Relaxed crystal structures

Rb3AgAu2Bi2 (C2/m), relaxed in r2SCAN+rVV10:
{"group": "C2/m", "cell": {"a": 10.866, "b": 6.517, "c": 8.242, "beta": 114.44}, "sites": [["Rb", "2d", 0, 0.5, 0.5], ["Rb", "4i", 0.0836, 0, 0.2389], ["Ag", "2b", 0, 0.5, 0], ["Au", "4e", 0.25, 0.25, 0], ["Bi", "4i", 0.7593, 0, 0.2754]]}

Na3AgAu2Bi2 (C2/m), relaxed in r2SCAN+rVV10:
{"group": "C2/m", "cell": {"a": 9.755, "b": 5.72, "c": 7.835, "beta": 112.03}, "sites": [["Na", "2d", 0, 0.5, 0.5], ["Na", "4i", 0.0755, 0, 0.228], ["Ag", "2b", 0, 0.5, 0], ["Au", "4e", 0.25, 0.25, 0], ["Bi", "4i", 0.77, 0, 0.3177]]}

K3Ag2AuBi2 (C2/m), relaxed in r2SCAN+rVV10:
{"group": "C2/m", "cell": {"a": 10.701, "b": 6.067, "c": 8.426, "beta": 116.31}, "sites": [["K", "2d", 0, 0.5, 0.5], ["K", "4i", 0.0798, 0, 0.2439], ["Au", "2b", 0, 0.5, 0], ["Ag", "4e", 0.25, 0.25, 0], ["Bi", "4i", 0.7619, 0, 0.2869]]}

K3AgAu2Bi2 (Pm), relaxed in r2SCAN+rVV10:
{"group": "Pm", "cell": {"a": 7.902, "b": 6.459, "c": 5.511, "beta": 109.1}, "sites": [["Au", "2c", 0, 0.2266, 0], ["Bi", "1a", 0.7006, 0, 0.6668], ["Bi", "1b", 0.2696, 0.5, 0.2009], ["Ag", "1a", 0.7826, 0, 0.2204], ["K", "1a", 0.2293, 0, 0.6186], ["K", "1b", 0.5735, 0.5, 0.8452], ["K", "1b", 0.9152, 0.5, 0.4809]]}

K3AgAu2Bi2 (C2/m), relaxed in r2SCAN+rVV10:
{"group": "C2/m", "cell": {"a": 10.804, "b": 6.617, "c": 8.482, "beta": 89.46}, "sites": [["K", "2a", 0, 0, 0], ["K", "4i", 0.3258, 0, 0.3349], ["Ag", "2b", 0, 0.5, 0], ["Au", "4e", 0.25, 0.25, 0], ["Bi", "4i", 0.6736, 0, 0.2424]]}
